Relaxed structures: Pnma NiSi(001) on P42/mnm ZnF2(100)

5 cells of NiSi(001) on 6 of ZnF2(100), with [1-10] along [001]; the film is strained by +2.8% and +0.7% in the plane and −2.1% along its normal. The learned potential PET-MAD placed the film on the substrate, for up to three pairs of terminations. DFT then relaxed up to 6 Å on each side of the interface, with the rest of the substrate held and the rest of the film rigid, and the same atoms of each slab alone.

The interface (96 F, 50 Ni, 50 Si and 48 Zn atoms), relaxed in r2SCAN+rVV10:
244
Lattice="-6.264 0 0 -3.132 -14.0489 0 0 0 46.08" pbc="T T F"
F -6.267 -12.324 7.106
F -3.135 -12.324 7.106
F -6.267 -7.641 7.106
F -3.135 -7.641 7.106
F -6.267 -2.958 7.106
F -3.135 -2.958 7.106
Zn -7.832 -11.743 8.079
Zn -4.7 -11.743 8.079
Zn -7.832 -7.06 8.079
Zn -4.7 -7.06 8.079
Zn -4.7 -2.377 8.079
Zn -1.568 -2.377 8.079
F -6.265 -10.679 8.955
F -3.133 -10.679 8.955
F -6.265 -5.996 8.955
F -3.133 -5.996 8.955
F -6.265 -1.313 8.955
F -3.133 -1.313 8.955
F -7.829 -13.075 9.569
F -4.697 -13.075 9.569
F -7.829 -8.393 9.569
F -4.697 -8.393 9.569
F -4.697 -3.709 9.569
F -1.565 -3.709 9.569
Zn -6.263 -14.043 10.454
Zn -3.131 -14.043 10.454
Zn -6.263 -9.36 10.454
Zn -3.131 -9.36 10.454
Zn -6.263 -4.677 10.454
Zn -3.131 -4.677 10.454
F -7.829 -10.301 11.357
F -4.696 -10.301 11.357
F -4.696 -5.618 11.357
F -1.564 -5.618 11.357
F -4.696 -0.935 11.357
F -1.564 -0.935 11.357
F -6.264 -12.639 11.892
F -3.132 -12.639 11.892
F -6.264 -7.956 11.892
F -3.132 -7.956 11.892
F -6.264 -3.273 11.892
F -3.132 -3.273 11.892
Zn -7.83 -11.707 12.798
Zn -4.698 -11.707 12.798
Zn -4.698 -7.024 12.798
Zn -1.566 -7.024 12.798
Zn -4.698 -2.341 12.798
Zn -1.566 -2.341 12.798
F -6.264 -10.784 13.722
F -3.132 -10.784 13.722
F -6.264 -6.101 13.722
F -3.132 -6.101 13.722
F -6.264 -1.418 13.722
F -3.132 -1.418 13.722
F -7.83 -13.125 14.216
F -4.698 -13.125 14.216
F -7.83 -8.443 14.216
F -4.698 -8.443 14.216
F -4.698 -3.759 14.216
F -1.566 -3.759 14.216
Zn -6.264 -9.366 15.14
Zn -3.132 -9.366 15.14
Zn -6.264 -4.683 15.14
Zn -3.132 -4.683 15.14
Zn -3.132 0 15.14
Zn 0 0 15.14
F -7.83 -10.289 16.063
F -4.698 -10.289 16.063
F -4.698 -5.606 16.063
F -1.566 -5.606 16.063
F -4.698 -0.923 16.063
F -1.566 -0.923 16.063
F -6.264 -12.631 16.558
F -3.132 -12.631 16.558
F -6.264 -7.948 16.558
F -3.132 -7.948 16.558
F -6.264 -3.265 16.558
F -3.132 -3.265 16.558
Zn -7.83 -11.707 17.481
Zn -4.698 -11.707 17.481
Zn -4.698 -7.024 17.481
Zn -1.566 -7.024 17.481
Zn -4.698 -2.341 17.481
Zn -1.566 -2.341 17.481
F -6.264 -10.784 18.405
F -3.132 -10.784 18.405
F -6.264 -6.101 18.405
F -3.132 -6.101 18.405
F -6.264 -1.418 18.405
F -3.132 -1.418 18.405
F -7.83 -13.125 18.899
F -4.698 -13.125 18.899
F -7.83 -8.443 18.899
F -4.698 -8.443 18.899
F -4.698 -3.759 18.899
F -1.566 -3.759 18.899
Zn -6.264 -9.366 19.823
Zn -3.132 -9.366 19.823
Zn -6.264 -4.683 19.823
Zn -3.132 -4.683 19.823
Zn -3.132 0 19.823
Zn 0 0 19.823
F -7.826 -10.226 20.756
F -4.698 -10.237 20.768
F -4.709 -5.589 20.757
F -1.562 -5.594 20.764
F -4.688 -0.932 20.779
F -1.556 -0.912 20.782
F -3.113 -12.518 21.115
F -6.218 -12.55 21.166
F -3.175 -7.911 21.227
F -3.094 -3.283 21.235
F -6.263 -3.245 21.188
F -6.273 -7.942 21.265
Zn -4.649 -11.669 22.133
Zn -7.833 -11.641 22.096
Zn -4.734 -7.026 22.208
Zn -1.588 -6.997 22.2
Zn -4.663 -2.45 22.154
Zn -1.535 -2.416 22.158
F -6.25 -10.874 23.132
F -3.183 -6.08 23.069
F -6.217 -1.603 23.136
F -3.078 -1.525 23.114
F -7.777 -13.29 23.185
F -3.118 -10.831 23.177
F -6.279 -6.151 23.188
F -4.508 -13.321 23.296
F -7.953 -8.548 23.451
F -4.763 -3.922 23.503
F -4.721 -8.649 23.592
F -1.505 -3.835 23.643
Zn -6.2 -13.906 24.198
Zn -6.096 -0.043 24.285
Zn -6.347 -9.389 24.451
Zn -3.073 -4.747 24.569
Zn -3.141 -9.322 24.706
Zn -6.275 -4.636 24.739
F -8.906 -12.342 25.31
F -4.703 -6.715 25.293
F -1.786 -6.157 25.306
F -4.529 -0.77 25.303
F -5.823 -12.482 25.42
F -1.451 -0.956 25.356
Si -7.44 -9.223 26.527
Si -3.871 -3.64 26.539
Si -5.34 -6.354 26.762
Si -2.945 -11.941 26.899
Si -1.738 -0.839 27.049
Ni -3.339 -9.707 27.173
Ni -7.733 -6.835 27.187
Ni -5.987 -4.221 27.189
Ni -5.247 -12.54 27.31
Ni -4.118 -1.314 27.259
Ni -5.708 -8.312 27.87
Ni -2.132 -2.848 27.887
Ni -3.131 -13.9 28.038
Ni -7.439 -11.002 28.005
Ni -3.709 -5.382 28.052
Si -3.406 -7.686 28.276
Si -6.043 -2.194 28.273
Si -7.156 -13.307 28.355
Si -5.171 -10.509 28.375
Si -1.474 -4.957 28.466
Si -7.114 -7.363 29.323
Si -4.604 -12.959 29.443
Si -2.698 -10.116 29.373
Si -5.263 -4.53 29.39
Si -3.436 -1.756 29.366
Ni -1.092 -1.242 29.949
Ni -8.536 -12.419 29.987
Ni -6.627 -9.6 29.978
Ni -4.785 -6.838 29.966
Ni -2.935 -4.004 30.01
Ni -6.39 -13.861 30.597
Ni -4.466 -11.001 30.619
Ni -2.591 -8.205 30.595
Ni -7.012 -5.441 30.634
Ni -5.154 -2.605 30.613
Si -6.795 -11.542 31.166
Si -4.913 -8.726 31.189
Si -3.067 -5.948 31.178
Si -1.186 -3.135 31.191
Si -5.59 -0.323 31.154
Si -3.056 -11.955 32.133
Si -7.441 -9.145 32.133
Si -5.562 -6.336 32.133
Si -3.682 -3.526 32.133
Si -1.803 -0.716 32.133
Ni -5.378 -12.479 32.676
Ni -3.499 -9.67 32.676
Ni -1.62 -6.86 32.676
Ni -6.005 -4.05 32.676
Ni -4.126 -1.24 32.676
Ni -3.186 -13.886 33.366
Ni -7.571 -11.076 33.366
Ni -5.692 -8.266 33.366
Ni -3.812 -5.456 33.366
Ni -1.933 -2.647 33.366
Si -7.126 -13.36 33.91
Si -5.247 -10.551 33.91
Si -3.368 -7.741 33.91
Si -1.489 -4.931 33.91
Si -5.874 -2.121 33.91
Si -4.625 -12.956 34.846
Si -2.746 -10.146 34.846
Si -7.131 -7.336 34.846
Si -5.252 -4.526 34.846
Si -3.373 -1.717 34.846
Ni -8.57 -12.427 35.396
Ni -6.691 -9.617 35.396
Ni -4.812 -6.807 35.396
Ni -2.932 -3.997 35.396
Ni -1.053 -1.188 35.396
Ni -6.356 -13.849 36.077
Ni -4.476 -11.039 36.077
Ni -2.597 -8.229 36.077
Ni -6.982 -5.42 36.077
Ni -5.103 -2.61 36.077
Si -6.773 -11.575 36.557
Si -4.894 -8.765 36.557
Si -3.014 -5.956 36.557
Si -1.135 -3.146 36.557
Si -5.52 -0.336 36.557
Si -3.039 -11.966 37.622
Si -7.424 -9.156 37.622
Si -5.545 -6.346 37.622
Si -3.666 -3.537 37.622
Si -1.786 -0.727 37.622
Ni -5.311 -12.522 38.048
Ni -3.432 -9.712 38.048
Ni -1.552 -6.902 38.048
Ni -5.937 -4.093 38.048
Ni -4.058 -1.283 38.048
Ni -9.335 -13.95 38.707
Ni -7.456 -11.14 38.707
Ni -5.577 -8.331 38.707
Ni -3.698 -5.521 38.707
Ni -1.818 -2.711 38.707
Si -7.147 -13.351 39.012
Si -5.268 -10.541 39.012
Si -3.389 -7.731 39.012
Si -1.51 -4.922 39.012
Si -5.895 -2.112 39.012

The strained slab of Pnma NiSi(001) alone (50 Ni and 50 Si atoms), relaxed in r2SCAN+rVV10:
100
Lattice="-6.264 0 0 -3.132 -14.0489 0 0 0 25.6" pbc="T T F"
Si -3.373 -11.677 6.612
Si -6.011 -6.155 6.63
Si -7.199 -9.322 7.04
Si -1.569 -0.748 7.141
Ni -5.314 -12.616 7.224
Ni -3.217 -9.544 7.208
Ni -1.653 -7.17 7.216
Ni -5.897 -4.024 7.295
Si -3.651 -3.625 7.263
Ni -3.824 -1.319 7.276
Ni -7.665 -11.348 7.747
Ni -4.035 -5.746 7.728
Ni -9.203 -13.605 7.756
Ni -5.525 -8.08 7.78
Ni -1.764 -2.753 7.952
Si -5.208 -10.487 8.124
Si -1.592 -5.064 8.158
Si -5.797 -1.945 8.229
Si -7.029 -13.434 8.428
Si -3.363 -7.77 8.495
Si -4.519 -12.944 9.322
Si -2.654 -10.212 9.324
Si -7.078 -7.371 9.342
Si -5.225 -4.604 9.357
Si -3.254 -1.768 9.44
Ni -6.619 -9.657 9.786
Ni -2.936 -4.069 9.809
Ni -0.974 -1.169 9.836
Ni -8.513 -12.438 9.915
Ni -4.835 -6.833 9.922
Ni -4.457 -11.03 10.531
Ni -7.009 -5.419 10.537
Ni -5.106 -2.628 10.526
Ni -6.317 -13.818 10.574
Ni -2.596 -8.252 10.578
Si -6.768 -11.529 11.104
Si -4.932 -8.781 11.11
Si -3.044 -5.953 11.104
Si -1.171 -3.13 11.069
Si -5.526 -0.329 11.111
Si -3.032 -11.965 12.052
Si -7.417 -9.155 12.052
Si -5.538 -6.346 12.052
Si -3.659 -3.536 12.052
Si -1.779 -0.726 12.052
Ni -5.355 -12.489 12.594
Ni -3.475 -9.68 12.594
Ni -1.596 -6.87 12.594
Ni -5.981 -4.06 12.594
Ni -4.102 -1.25 12.594
Ni -3.162 -13.896 13.285
Ni -7.547 -11.086 13.285
Ni -5.668 -8.276 13.285
Ni -3.788 -5.466 13.285
Ni -1.909 -2.657 13.285
Si -7.102 -13.37 13.828
Si -5.223 -10.561 13.828
Si -3.344 -7.751 13.828
Si -1.465 -4.941 13.828
Si -5.85 -2.131 13.828
Si -4.602 -12.966 14.764
Si -2.722 -10.156 14.764
Si -7.107 -7.346 14.764
Si -5.228 -4.536 14.764
Si -3.349 -1.727 14.764
Ni -8.546 -12.437 15.314
Ni -6.667 -9.627 15.314
Ni -4.788 -6.817 15.314
Ni -2.908 -4.007 15.314
Ni -1.029 -1.198 15.314
Ni -6.332 -13.859 15.995
Ni -4.453 -11.049 15.995
Ni -2.573 -8.239 15.995
Ni -6.958 -5.43 15.995
Ni -5.079 -2.62 15.995
Si -6.749 -11.585 16.476
Si -4.87 -8.775 16.476
Si -2.991 -5.966 16.476
Si -1.111 -3.156 16.476
Si -5.496 -0.346 16.476
Si -3.015 -11.976 17.541
Si -7.4 -9.166 17.541
Si -5.521 -6.356 17.541
Si -3.642 -3.547 17.541
Si -1.762 -0.737 17.541
Ni -5.287 -12.532 17.966
Ni -3.408 -9.722 17.966
Ni -7.792 -6.912 17.966
Ni -5.913 -4.103 17.966
Ni -4.034 -1.293 17.966
Ni -9.311 -13.96 18.625
Ni -7.432 -11.15 18.625
Ni -5.553 -8.341 18.625
Ni -3.674 -5.531 18.625
Ni -1.795 -2.721 18.625
Si -7.123 -13.361 18.93
Si -5.244 -10.551 18.93
Si -3.365 -7.741 18.93
Si -1.486 -4.932 18.93
Si -5.871 -2.122 18.93
